Relaxed structures from a DFT study of the reaction Si-N + HF → Si-F + H-N of one molecule with one Si-N bond in amorphous SiBCN with 8% H (modelled as Si28B24N54C8H10)

They can include metastable forms, forms that only their symmetry keeps from distorting, and reference structures, such as a clean host or a free molecule. Many lattices were held, and may come from another functional. Learned potentials proposed many of the starting structures, and made any amorphous part.

A cell of the film after the reaction (24 B, 8 C, 1 F, 11 H, 54 N and 28 Si atoms), relaxed in r2SCAN+rVV10:
126
Lattice="11.104 -0.0794 -0.009 -0.0814 11.1302 0.3757 -0.0096 0.3697 10.8631" pbc="T T T"
Si 5.942 3.837 0.296
N 5.66 5.496 0.317
C 2.508 7.549 0.469
N 9.102 8.957 0.515
N 3.847 10.217 0.562
N 10.8 3.325 0.714
B 8.135 7.842 0.695
N 2.299 4.79 0.768
N 10.969 10.316 1.125
B 2.22 6.152 1.25
Si 5.747 8.389 1.243
C 2.195 1.766 1.339
H 5.524 5.83 1.281
B 9.494 10.151 1.252
Si 1.332 3.42 1.392
Si 4.026 2.259 1.467
B 4.786 10.861 1.545
Si 2.955 9.022 1.589
N 8.978 0.017 1.742
Si 10.694 6.46 1.771
N 7.162 7.537 1.778
N 6.005 3.262 1.905
B 9.959 3.646 1.878
C 6.011 10.057 1.907
N 4.511 0.754 2.11
N 9.557 5.024 2.106
B 0.476 9.933 2.336
N 1.268 6.362 2.367
C 4.336 8.224 2.492
N 1.916 10.014 2.595
Si 2.065 0.552 2.706
B 5.024 4.192 2.745
N 9.906 7.491 2.787
Si 7.383 10.757 2.845
B 6.967 2.771 2.909
N 3.87 3.353 2.851
N 9.892 2.66 3.058
B 8.455 5.08 3.141
N 5.235 5.47 3.123
B 5.054 9.448 3.119
Si 10.036 0.084 3.237
N 1.117 3.425 3.192
B 0.155 2.337 3.266
B 9.584 8.773 3.339
N 0.448 0.979 3.366
C 6.884 1.213 3.499
N 7.786 3.833 3.497
N 10.667 9.661 3.462
Si 7.337 7.471 3.569
Si 4.471 6.823 3.703
B 1.5 6.581 3.773
Si 5.07 0.669 3.891
B 9.834 6.613 3.942
C 8.154 9.084 3.866
Si 2.657 3.029 3.951
N 2.992 1.24 4.114
N 8.436 6.171 4.126
N 4.949 10.053 4.43
Si 9.099 3.176 4.515
N 2.844 6.562 4.495
N 8.985 0.103 4.627
C 0.152 6.421 4.623
N 5.892 7.513 4.557
B 7.904 1.138 4.681
H 2.648 0.861 5.002
H 6.055 4.231 4.995
B 8.154 9.953 5.123
Si 0.6 4.654 5.189
N 2.26 3.928 5.344
F 5.061 1.054 5.512
Si 5.708 8.911 5.545
N 8.165 2.218 5.608
N 10.222 3.864 5.643
N 6.035 3.716 5.882
Si 2.868 5.464 5.854
H 0.756 9.239 6.14
N 7.161 9.687 6.123
B 7.371 3.228 6.285
Si 0.14 6.981 6.441
N 4.332 5.385 6.674
N 1.208 5.59 6.768
B 5.113 4.108 6.863
H 8.912 6.739 6.882
N 4.845 8.278 6.873
N 0.746 8.566 6.907
H 7.1 10.245 6.972
N 9.784 6.278 7.146
Si 9.665 4.529 7.212
N 8.03 4.004 7.376
H 4.206 8.898 7.375
Si 4.911 6.723 7.628
H 4.622 1.013 7.834
B 1.059 4.87 8.091
N 5.376 3.52 8.192
N 10.902 4.139 8.434
Si 6.811 4.472 8.54
N 6.338 6.191 8.479
Si 1.212 8.969 8.557
N 4.319 1.243 8.784
N 2.286 5.092 8.806
B 2.464 6.514 8.854
N 3.751 7.046 8.852
N 2.858 9.654 9.015
B 4.7 2.6 9.149
N 1.28 7.34 9.13
H 9.396 1.416 9.648
N 10.413 1.497 9.64
H 8.549 7.542 9.582
N -0.048 9.705 9.586
N 1.818 0.673 9.903
Si 11.033 3.114 9.882
Si 3.224 11.119 9.9
Si 3.744 8.358 9.953
N 1.625 3.067 10.052
N 7.297 3.962 10.11
Si 6.352 6.939 10.076
Si 2.838 4.282 10.191
N 7.989 7.345 10.41
N 5.422 8.414 10.406
Si 0.166 11.259 10.367
H 8.113 4.454 10.485
B 1.155 7.607 10.55
C 4.404 3.305 10.571
B 10.324 8.821 10.646
B 1.928 1.841 10.743
N 10.909 7.57 11.09

A cell of the film with the gas or its products, at a minimum along the reaction's path (24 B, 8 C, 1 F, 11 H, 54 N and 28 Si atoms), relaxed in r2SCAN+rVV10:
126
Lattice="11.104 -0.0794 -0.009 -0.0814 11.1302 0.3757 -0.0096 0.3697 10.8631" pbc="T T T"
Si 5.945 3.814 0.284
N 5.61 5.469 0.265
C 2.49 7.505 0.452
N 9.089 8.928 0.519
N 3.845 10.137 0.48
N 10.776 3.287 0.718
B 8.124 7.806 0.688
N 2.274 4.754 0.754
N 10.944 10.31 1.107
H 5.468 5.812 1.222
B 2.205 6.117 1.236
Si 5.738 8.322 1.23
B 9.472 10.135 1.249
C 2.149 1.702 1.338
Si 3.925 2.235 1.36
Si 1.314 3.379 1.379
B 4.817 10.789 1.393
Si 2.935 8.986 1.557
N 8.952 0.013 1.739
Si 10.691 6.434 1.773
N 7.156 7.481 1.77
N 4.611 0.773 1.851
N 6.122 3.332 1.892
B 9.958 3.605 1.895
C 6.01 9.992 1.883
N 9.565 4.983 2.14
B 0.466 9.932 2.312
N 1.262 6.326 2.357
C 4.312 8.187 2.462
N 1.913 9.997 2.57
N 3.904 3.329 2.745
B 5.062 4.179 2.693
Si 2.069 0.516 2.771
N 9.911 7.47 2.793
Si 7.37 10.7 2.844
B 6.978 2.79 2.932
N 9.912 2.6 3.077
N 5.234 5.444 3.141
B 5.038 9.413 3.075
Si 10.03 0.092 3.233
N 1.155 3.37 3.193
B 8.472 5.049 3.18
B 0.186 2.301 3.297
B 9.577 8.758 3.323
N 0.476 0.944 3.44
N 10.646 9.661 3.435
Si 4.944 0.656 3.564
C 6.777 1.211 3.552
N 7.819 3.8 3.565
Si 7.322 7.442 3.562
Si 4.452 6.799 3.687
B 1.494 6.544 3.763
Si 2.742 2.955 3.915
B 9.835 6.588 3.943
C 8.138 9.057 3.85
N 3.176 1.185 4.06
N 8.43 6.161 4.136
N 4.896 10.08 4.372
Si 9.12 3.109 4.546
N 2.836 6.541 4.483
N 5.864 7.531 4.527
N 8.933 0.092 4.587
C 0.152 6.366 4.608
B 7.839 1.104 4.708
H 5.975 4.046 4.962
B 8.116 9.94 5.096
Si 0.627 4.588 5.162
N 2.312 3.884 5.299
H 2.813 0.492 5.377
Si 5.645 8.927 5.508
N 8.149 2.168 5.626
N 10.245 3.808 5.647
Si 2.879 5.425 5.825
N 5.956 3.554 5.864
H 0.885 9.178 6.119
N 7.095 9.711 6.081
B 7.335 3.179 6.277
Si 0.149 6.934 6.419
N 4.35 5.361 6.643
F 2.564 11.129 6.616
N 1.214 5.527 6.738
H 8.921 6.703 6.843
N 4.794 8.274 6.836
B 5.084 4.063 6.851
N 0.747 8.514 6.882
H 7.067 10.226 6.957
N 9.787 6.24 7.124
Si 9.656 4.497 7.194
N 7.993 4.002 7.327
H 4.113 8.873 7.311
Si 4.894 6.717 7.6
H 4.496 1.024 7.782
B 1.051 4.827 8.069
N 5.356 3.518 8.189
N 10.886 4.11 8.427
N 6.331 6.191 8.443
Si 6.793 4.473 8.514
Si 1.201 8.936 8.527
N 4.284 1.232 8.76
N 2.275 5.061 8.786
B 2.449 6.486 8.835
N 3.735 7.022 8.828
N 2.828 9.602 9.005
B 4.68 2.582 9.132
N 1.259 7.301 9.115
H 9.371 1.394 9.634
N 10.388 1.472 9.622
H 8.539 7.514 9.571
N -0.071 9.667 9.57
Si 3.184 11.082 9.841
N 1.791 0.636 9.887
Si 11.01 3.086 9.875
Si 3.728 8.336 9.94
Si 6.336 6.915 10.048
N 1.602 3.039 10.06
N 7.287 3.956 10.076
Si 2.815 4.262 10.173
Si 0.137 11.228 10.338
N 7.975 7.315 10.397
N 5.414 8.382 10.388
C 4.385 3.294 10.544
H 8.103 4.441 10.46
B 1.136 7.567 10.532
B 10.31 8.79 10.639
B 1.894 1.796 10.732
N 10.893 7.538 11.086

A cell of the film after the reaction (24 B, 8 C, 1 F, 11 H, 54 N and 28 Si atoms), relaxed in r2SCAN+rVV10:
126
Lattice="11.104 -0.0794 -0.009 -0.0814 11.1302 0.3757 -0.0096 0.3697 10.8631" pbc="T T T"
N 10.909 7.188 0.242
Si 5.923 3.792 0.31
N 5.558 5.446 0.251
C 2.504 7.492 0.443
N 9.065 8.929 0.518
N 3.868 10.143 0.486
N 10.719 3.265 0.738
B 8.117 7.796 0.7
N 2.245 4.748 0.78
N 10.889 10.349 1.051
H 5.372 5.804 1.194
Si 5.733 8.325 1.245
B 9.433 10.164 1.226
Si 1.287 3.309 1.349
B 2.203 6.111 1.254
Si 3.844 2.18 1.379
B 4.821 10.795 1.417
C 2.109 1.589 1.489
Si 2.927 8.971 1.541
N 8.927 0.049 1.724
Si 10.701 6.45 1.795
N 7.147 7.475 1.783
N 4.64 0.785 1.884
N 6.167 3.377 1.921
B 9.935 3.618 1.921
C 6.011 9.993 1.902
N 9.57 5.004 2.171
B 0.433 9.941 2.226
N 1.273 6.352 2.38
N 1.857 9.947 2.44
C 4.304 8.202 2.479
N 3.897 3.355 2.685
B 5.073 4.188 2.689
N 9.918 7.489 2.808
Si 7.378 10.704 2.848
B 7.009 2.828 2.956
Si 2.012 0.274 3.103
N 9.899 2.618 3.1
B 5.039 9.426 3.092
Si 10.013 0.128 3.225
N 1.138 3.405 3.207
B 8.485 5.077 3.219
N 5.211 5.445 3.172
B 0.178 2.325 3.322
B 9.577 8.785 3.311
N 10.625 9.708 3.372
N 0.435 0.979 3.505
Si 5.051 0.681 3.567
C 6.827 1.242 3.562
N 7.829 3.836 3.62
Si 7.328 7.459 3.571
Si 4.449 6.814 3.702
B 1.501 6.58 3.784
C 8.137 9.079 3.847
Si 2.747 3.064 3.874
B 9.843 6.619 3.965
N 3.328 1.337 4.174
N 8.44 6.195 4.168
N 4.938 10.112 4.395
N 2.839 6.577 4.513
N 5.868 7.546 4.532
Si 9.128 3.126 4.577
C 0.158 6.39 4.63
B 7.869 1.112 4.727
F 1.986 10.438 4.877
H 5.991 4.033 4.992
N 8.862 11.222 4.979
H 3.116 0.969 5.106
Si 0.631 4.605 5.149
B 8.132 9.945 5.105
N 2.325 3.924 5.292
Si 5.674 8.934 5.523
N 8.169 2.169 5.658
N 10.26 3.82 5.671
Si 2.882 5.454 5.847
N 5.969 3.546 5.896
H 0.964 9.145 6.104
N 7.128 9.696 6.104
B 7.351 3.176 6.309
Si 0.16 6.935 6.441
N 4.361 5.362 6.652
N 1.228 5.533 6.765
B 5.089 4.063 6.873
H 8.934 6.699 6.867
N 4.822 8.278 6.85
N 0.764 8.514 6.887
H 7.119 10.185 6.995
Si 9.672 4.499 7.22
N 9.8 6.241 7.155
H 4.134 8.86 7.331
N 8.007 3.999 7.36
Si 4.911 6.714 7.606
H 4.637 0.985 7.84
B 1.064 4.82 8.09
N 5.352 3.521 8.218
N 10.904 4.102 8.453
Si 6.797 4.47 8.54
N 6.34 6.187 8.457
Si 1.191 8.913 8.536
N 4.278 1.231 8.764
N 2.287 5.026 8.816
B 2.455 6.462 8.848
N 3.731 7.022 8.811
N 2.827 9.619 8.99
N 1.261 7.281 9.129
B 4.667 2.583 9.152
H 9.383 1.396 9.439
N 10.393 1.479 9.553
H 8.539 7.466 9.597
N -0.077 9.663 9.556
N 1.792 0.64 9.92
Si 10.985 3.081 9.908
Si 3.73 8.326 9.933
Si 3.184 11.085 9.871
N 7.268 3.944 10.102
Si 6.33 6.898 10.068
N 1.57 3.034 10.241
Si 2.81 4.251 10.223
Si 0.127 11.236 10.302
N 7.972 7.283 10.425
N 5.412 8.371 10.4
H 8.089 4.405 10.504
B 1.141 7.56 10.546
C 4.358 3.256 10.578
B 10.304 8.803 10.651
B 1.871 1.732 10.866

A cell of the film with the gas or its products, at a minimum along the reaction's path (24 B, 8 C, 1 F, 11 H, 54 N and 28 Si atoms), relaxed in r2SCAN+rVV10:
126
Lattice="10.8446 0.0363 -0.2325 0.0377 11.1321 0.0623 -0.2344 0.0622 10.9848" pbc="T T T"
N 6.301 0.5 0.02
H 8.814 0.998 0.141
N 4.617 4.12 0.063
N 8.064 6.87 0.128
B 2.28 7.281 0.237
N 4.124 1.311 0.348
Si 3.425 2.869 0.324
N 8.43 1.861 0.518
C 7.371 4.086 0.513
N 3.691 7.741 0.462
H 0.278 7.755 0.678
B 5.843 4.586 0.829
N 1.226 8.08 0.868
C 1.323 11.124 0.969
B 6.289 9.059 1.258
Si 5.302 0.419 1.411
Si 7.321 6.721 1.647
N 5.791 5.762 1.7
N 5.156 9.849 1.719
N 2.646 2.654 1.943
Si 1.263 9.496 1.894
Si 1.565 1.335 2.022
B 8.139 4.302 1.962
Si 3.995 8.57 2.041
Si 7.824 1.683 2.134
N 7.025 8.308 2.248
N 8.282 5.646 2.523
N 8.64 0.273 2.551
N 6.159 1.238 2.613
H 2.778 5.189 2.723
N 2.721 9.394 2.778
N 8.43 3.179 2.854
H 8.075 10.656 2.943
N 0.033 9.668 3.071
Si 10.173 0.111 3.206
N 0.39 1.483 3.25
N 3.56 4.763 3.219
Si 4.924 5.772 3.19
N 4.437 7.415 3.31
Si 3.317 3.107 3.541
B 6.773 8.358 3.683
Si 7.709 5.79 4.121
B 2.874 10.002 4.145
Si 5.404 0.928 4.188
C 3.693 0.141 4.438
B 0.691 2.334 4.416
N 4.751 2.599 4.436
N 6.084 5.141 4.383
N 7.465 7.423 4.496
N 5.762 9.066 4.477
Si 8.812 3.339 4.571
B 4.686 8.123 4.578
N 2.083 2.643 4.689
Si 0.126 9.259 4.797
H 10.487 7.009 4.936
N 8.946 5.035 4.989
C 10.061 10.881 5.024
N 10.45 2.749 5.179
N 10.154 7.933 5.196
C 1.879 9.13 5.249
N 6.783 11.139 5.247
N 7.341 2.84 5.298
Si 5.822 3.686 5.281
H 7.039 7.447 5.423
H 2.672 4.075 5.649
B 6.14 9.878 5.594
Si 2.832 1.326 5.695
N 4.014 7.909 5.813
Si 8.458 10.86 5.819
B 2.565 7.891 5.97
H 7.395 2.179 6.06
N 2.936 4.899 6.195
B 9.146 7.98 6.193
N 1.447 0.397 6.266
Si 10.613 0.997 6.305
B 8.973 5.343 6.388
B 2.08 10.188 6.358
N 8.53 9.255 6.58
N 8.894 0.935 6.942
N 5.144 3.836 6.923
B 1.893 5.602 6.912
N 8.795 6.689 6.907
N 5.949 9.418 7.015
N 2.178 7.026 7.148
Si -0.113 3.556 7.181
N 9.142 4.132 7.209
B 3.941 4.653 7.197
Si 4.395 8.802 7.256
N 3.155 9.997 7.298
B 4.95 2.468 7.439
H 5.745 0.629 7.481
C 3.448 1.832 7.479
N 6.091 1.582 7.596
N 0.932 4.828 7.741
N 0.346 2.113 7.86
Si 7.474 9.322 7.88
Si 7.735 1.309 8.189
B 8.261 6.676 8.234
B 3.241 6.797 8.171
Si 3.339 0.144 8.289
B 8.391 4.034 8.43
Si 1.876 2.097 8.62
C 3.532 5.29 8.641
N 4.099 7.866 8.648
N 7.774 7.913 8.842
N 8.089 5.38 8.945
N 7.554 10.757 8.887
N 8.022 2.809 9.152
N 1.958 0.468 9.316
Si 1.889 4.867 9.312
N 4.678 11.002 9.344
B 4.457 5.093 9.891
H 9.485 5.105 9.942
Si 6.225 10.476 9.924
N 2.039 3.219 9.962
N 5.526 6.073 10.014
Si 4.759 7.661 10.227
B 7.377 7.96 10.226
Si 7.14 5.572 10.336
B 4.774 0.797 10.364
F 10.153 4.667 10.49
N 1.567 6.128 10.5
B 1.56 0.214 10.573
B 7.747 2.922 10.635
C 6.185 8.827 10.688
H 0.601 5.99 10.802

A cell of the film after the reaction (24 B, 8 C, 1 F, 11 H, 54 N and 28 Si atoms), relaxed in r2SCAN+rVV10:
126
Lattice="10.8446 0.0363 -0.2325 0.0377 11.1321 0.0623 -0.2344 0.0622 10.9848" pbc="T T T"
N 6.296 0.481 0.073
N 4.628 4.054 0.128
N 1.919 5.902 0.072
N 8.027 6.839 0.14
H 8.81 0.971 0.179
H 0.934 5.79 0.33
N 4.107 1.23 0.442
Si 3.459 2.791 0.426
C 7.373 4.071 0.527
B 2.318 7.248 0.494
N 8.433 1.837 0.557
N 3.709 7.771 0.553
H 0.3 7.712 0.849
B 5.846 4.554 0.872
N 1.238 8.083 0.987
C 1.281 11.116 0.967
B 6.295 9.041 1.289
Si 5.308 0.396 1.479
N 5.762 5.728 1.743
Si 7.29 6.697 1.661
N 5.186 9.84 1.782
Si 1.532 1.32 2.021
N 2.645 2.61 2.014
B 8.099 4.287 1.98
Si 1.266 9.525 1.95
Si 4.009 8.603 2.111
Si 7.787 1.66 2.157
N 7.018 8.279 2.274
N 8.241 5.625 2.546
N 8.582 0.246 2.6
N 6.122 1.261 2.676
H 2.754 5.134 2.651
N 2.736 9.457 2.824
N 8.357 3.158 2.869
N 0.022 9.668 3.106
H 8.007 10.704 3.115
Si 10.133 0.095 3.229
N 0.352 1.462 3.231
N 3.493 4.762 3.25
Si 4.867 5.765 3.222
N 4.426 7.423 3.357
Si 3.259 3.107 3.608
B 6.767 8.348 3.71
Si 7.626 5.766 4.133
B 2.872 10.031 4.207
Si 5.387 0.955 4.267
B 0.626 2.308 4.396
N 6.005 5.133 4.429
C 3.695 0.149 4.53
N 4.677 2.614 4.539
N 7.434 7.4 4.523
N 5.772 9.076 4.512
Si 8.697 3.296 4.571
B 4.693 8.136 4.618
N 2.008 2.628 4.733
Si 0.11 9.263 4.835
H 10.44 7.01 4.917
N 8.811 4.98 5.003
N 10.331 2.673 5.107
C 10.057 10.886 5.052
N 10.126 7.932 5.212
N 7.25 2.804 5.341
C 1.866 9.149 5.284
N 6.798 11.141 5.315
Si 5.757 3.703 5.375
H 7.012 7.428 5.451
B 6.141 9.88 5.643
H 2.805 4.019 5.702
Si 2.819 1.341 5.755
N 4.012 7.933 5.845
Si 8.477 10.86 5.885
B 2.565 7.92 5.987
H 7.292 2.142 6.104
B 9.106 7.971 6.203
N 1.44 0.397 6.343
Si 10.629 1.033 6.31
N 3.019 4.827 6.282
B 8.863 5.32 6.387
B 2.065 10.185 6.415
N 0.571 5.154 6.497
Si 10.678 3.669 6.632
B 1.893 5.643 6.576
N 8.518 9.251 6.619
H -0.002 5.891 6.914
N 8.73 6.68 6.901
N 8.955 0.93 7.02
N 5.154 3.834 7.069
N 2.196 6.991 7.119
N 5.928 9.417 7.065
N 9.143 4.143 7.212
Si 4.375 8.791 7.311
B 3.918 4.597 7.354
N 3.127 9.982 7.366
H 5.78 0.613 7.547
C 3.474 1.829 7.543
B 4.979 2.447 7.535
N 6.122 1.566 7.674
N 0.489 2.36 7.715
Si 7.458 9.31 7.919
B 8.192 6.645 8.235
B 3.17 6.765 8.203
Si 3.311 0.145 8.34
Si 7.779 1.307 8.255
B 8.427 4.043 8.455
Si 1.9 2.162 8.647
N 4.048 7.823 8.688
C 3.377 5.263 8.772
N 7.978 5.355 8.897
N 7.736 7.892 8.86
N 7.556 10.744 8.93
F 0.402 4.914 9.148
N 8.091 2.799 9.2
N 1.888 0.508 9.312
N 4.648 10.984 9.404
Si 1.901 4.842 9.756
B 4.404 5.065 9.98
Si 6.218 10.467 9.96
N 2.067 3.139 10.117
N 5.472 6.041 10.061
B 7.349 7.937 10.244
Si 7.124 5.542 10.33
Si 4.727 7.645 10.272
B 4.756 0.754 10.437
B 1.493 0.228 10.566
B 7.771 2.908 10.666
C 6.165 8.811 10.714

A cell of the film after the reaction (24 B, 8 C, 1 F, 11 H, 54 N and 28 Si atoms), relaxed in r2SCAN+rVV10:
126
Lattice="10.8707 -0.2289 -0.0519 -0.2231 10.5665 0.1916 -0.0563 0.1841 11.2328" pbc="T T T"
H 8.809 4.289 0.131
N 10.744 0.045 0.328
F 4.652 1.797 0.293
Si 5.002 7.08 0.496
N 2.203 0.99 0.615
H 2.901 3.463 0.749
N 3.661 4.135 0.698
Si 8.48 2.142 0.777
H 6.559 1.034 0.928
N 9.126 3.699 0.901
B 0.824 1.213 0.962
N 6.665 7.435 1.034
N 8.683 8.928 1.099
B 9.311 10.261 1.2
Si 5.417 2.956 1.336
N 6.811 1.816 1.574
N 8.949 0.786 1.735
N 3.867 6.742 1.671
N 4.146 10.095 1.723
Si 3.248 0.835 1.974
N 0.573 2.132 2.022
B 9.293 4.306 2.205
Si 4.006 5.079 2.159
Si 7.078 5.943 2.261
Si 7.56 8.444 2.363
C 5.819 4.547 2.499
N 4.236 2.189 2.615
N 8.698 5.528 2.57
Si 7.59 0.815 2.802
N 6.722 9.8 2.909
B 0.473 3.176 3.017
B 0.603 1.098 3.111
N 10.05 3.571 3.188
Si 3.185 7.145 3.188
Si 5.014 9.659 3.163
H 0.881 7.515 3.28
C 2.012 0.478 3.398
N 2.8 5.368 3.381
N 1.755 8.004 3.488
C 7.34 7.199 3.66
N 4.51 8.162 3.803
N 10.429 0.9 4.049
N 7.848 1.865 4.149
B 8.506 6.11 4.125
N 5.211 0.227 4.234
Si 4.706 1.832 4.246
B 2.3 1.857 4.283
Si 9.486 2.394 4.274
C 1.463 3.153 4.283
Si 6.208 4.495 4.433
B 2.468 4.379 4.467
Si 1.555 9.396 4.472
Si 5.805 7.4 4.648
N 5.194 5.832 4.904
N 9.737 6.621 4.895
N 7.811 4.986 4.974
H 10.38 5.836 5.027
N -0.074 9.48 5.107
B 0.073 0.327 5.226
N 3.34 1.77 5.283
C 5.723 2.907 5.322
H 5.079 10.328 5.334
B 7.059 2.065 5.408
B 0.637 2.558 5.648
N 3.234 4.517 5.659
B 4.008 5.77 5.699
N 10.153 2.846 5.809
Si 10.166 7.925 5.94
N 2.508 9.383 5.906
N 6.058 8.107 6.249
Si 2.807 0.46 6.261
C 0.94 1.113 6.342
B 7.939 5.17 6.434
Si 4.291 3.5 6.542
N 7.734 1.483 6.559
B 7.467 7.748 6.569
N 8.628 8.612 6.697
C 3.678 6.788 6.798
N 0.667 7.621 7.006
Si 9.09 2.569 7.081
B 5.015 7.545 7.087
Si 2.391 8.076 7.068
N 7.638 6.428 7.16
N 8.124 3.984 7.293
N 3.978 0.296 7.477
N 5.226 4.717 7.471
H 0.493 6.736 7.489
B 7.197 1.186 7.858
N 3.535 2.823 7.986
Si 0.329 0.762 8.086
B 4.315 5.778 8.123
Si 6.63 4.037 8.164
Si 8.568 9.288 8.312
N 9.933 1.757 8.427
Si 4.553 1.534 8.48
N 7.98 0.195 8.609
N 5.203 7.179 8.554
N 3.004 8.694 8.631
C 6.269 2.192 8.664
N 10.168 9.638 8.695
Si 6.994 6.739 8.767
H -0.053 9.087 8.832
B 2.928 10.214 8.839
N 1.768 0.402 8.976
B 2.997 3.716 9.004
B 8.814 1.268 9.261
N 3.485 5.067 9.305
B 4.143 8.112 9.29
N 7.081 5.191 9.447
N 7.774 8.145 9.484
N 3.97 0.456 9.852
N 2.127 3.014 9.9
H 6.806 0.067 10.042
B 6.832 2.533 10.093
Si 2.422 1.334 10.201
N 8.163 2.011 10.351
B 6.215 4.882 10.541
H 1.657 3.55 10.622
B 3.953 5.063 10.669
N 4.367 8.455 10.679
N 6.214 3.554 10.991
N 5.186 5.81 10.965
Si 7.41 8.759 11.1
N 6.32 10.146 11.104
H 0.007 10.317 11.199
Si 4.592 10.065 11.274

A cell of the film with the gas or its products, at a minimum along the reaction's path (24 B, 8 C, 1 F, 11 H, 54 N and 28 Si atoms), relaxed in r2SCAN+rVV10:
126
Lattice="11.104 -0.0794 -0.009 -0.0814 11.1302 0.3757 -0.0096 0.3697 10.8631" pbc="T T T"
Si 5.927 3.773 0.297
N 5.734 5.454 0.314
N 10.875 7.216 0.259
C 2.459 7.529 0.461
N 9.056 8.985 0.544
N 3.821 10.133 0.497
N 10.77 3.279 0.749
B 8.086 7.892 0.713
N 2.247 4.771 0.768
N 10.923 10.337 1.135
B 2.179 6.132 1.242
Si 5.703 8.326 1.246
H 5.649 5.783 1.286
B 9.452 10.183 1.286
C 2.125 1.705 1.371
Si 3.899 2.245 1.383
Si 1.298 3.386 1.415
B 4.796 10.795 1.41
Si 2.905 8.996 1.584
N 8.926 0.044 1.775
Si 10.673 6.451 1.797
N 7.15 7.496 1.772
N 4.6 0.782 1.858
N 6.087 3.315 1.913
B 9.947 3.614 1.91
C 5.989 9.992 1.902
N 9.555 4.995 2.162
B 0.447 9.956 2.341
N 1.245 6.345 2.367
C 4.288 8.189 2.478
N 1.892 10.008 2.6
B 5.041 4.187 2.703
Si 2.062 0.529 2.829
N 3.87 3.362 2.753
N 9.892 7.489 2.814
Si 7.34 10.72 2.871
B 6.951 2.787 2.952
N 9.894 2.606 3.096
N 5.243 5.454 3.142
B 5.018 9.416 3.094
N 1.137 3.383 3.235
B 8.454 5.052 3.193
Si 10.008 0.118 3.264
B 0.168 2.312 3.327
B 9.557 8.775 3.346
N 0.458 0.956 3.479
N 10.621 9.684 3.459
Si 4.895 0.665 3.59
C 6.744 1.211 3.578
N 7.798 3.803 3.572
Si 7.308 7.451 3.584
Si 4.437 6.796 3.695
B 1.479 6.552 3.772
Si 2.741 2.94 3.946
C 8.116 9.069 3.868
B 9.817 6.595 3.957
N 3.178 1.201 4.064
N 8.41 6.168 4.145
N 4.877 10.08 4.39
N 2.823 6.539 4.487
N 5.845 7.535 4.539
N 8.908 0.1 4.615
Si 9.101 3.12 4.56
C 0.138 6.371 4.612
B 7.812 1.114 4.729
H 5.983 4.102 4.976
Si 0.615 4.577 5.146
B 8.095 9.948 5.115
N 2.303 3.883 5.321
Si 5.63 8.928 5.521
N 8.13 2.18 5.64
N 10.226 3.82 5.654
Si 2.853 5.428 5.835
N 5.951 3.59 5.867
H 0.766 9.192 6.128
N 7.079 9.708 6.104
B 7.321 3.196 6.289
Si 0.13 6.926 6.423
N 4.325 5.37 6.65
N 1.211 5.54 6.74
B 5.056 4.069 6.848
H 8.907 6.716 6.913
N 4.792 8.269 6.859
N 0.704 8.524 6.898
H 7.041 10.24 6.969
N 9.781 6.235 7.122
Si 9.647 4.498 7.221
N 7.979 3.998 7.352
H 4.123 8.865 7.352
Si 4.868 6.705 7.616
H 4.566 1.002 7.843
B 1.051 4.811 8.056
N 5.304 3.501 8.175
N 10.914 4.062 8.39
Si 6.761 4.418 8.537
N 6.295 6.159 8.474
Si 1.148 8.939 8.547
N 4.258 1.232 8.79
N 2.256 5.07 8.798
N 3.705 7.037 8.842
B 2.417 6.494 8.851
N 2.791 9.634 8.989
B 4.635 2.597 9.146
N 1.226 7.313 9.137
H 8.288 7.96 9.503
H 9.343 1.417 9.636
N 10.361 1.493 9.645
N 10.998 9.615 9.58
N 1.766 0.65 9.915
Si 10.99 3.113 9.891
Si 3.687 8.356 9.947
Si 3.154 11.094 9.873
F 9.26 5.444 9.952
Si 6.285 6.925 10.044
N 1.58 3.046 10.085
N 7.191 3.778 10.067
Si 2.779 4.272 10.191
H 8.728 6.32 10.2
N 7.938 7.461 10.328
H 8.082 4.163 10.396
N 5.374 8.381 10.4
Si 0.108 11.256 10.364
C 4.34 3.316 10.559
B 1.102 7.588 10.553
B 10.286 8.831 10.674
B 1.868 1.81 10.767
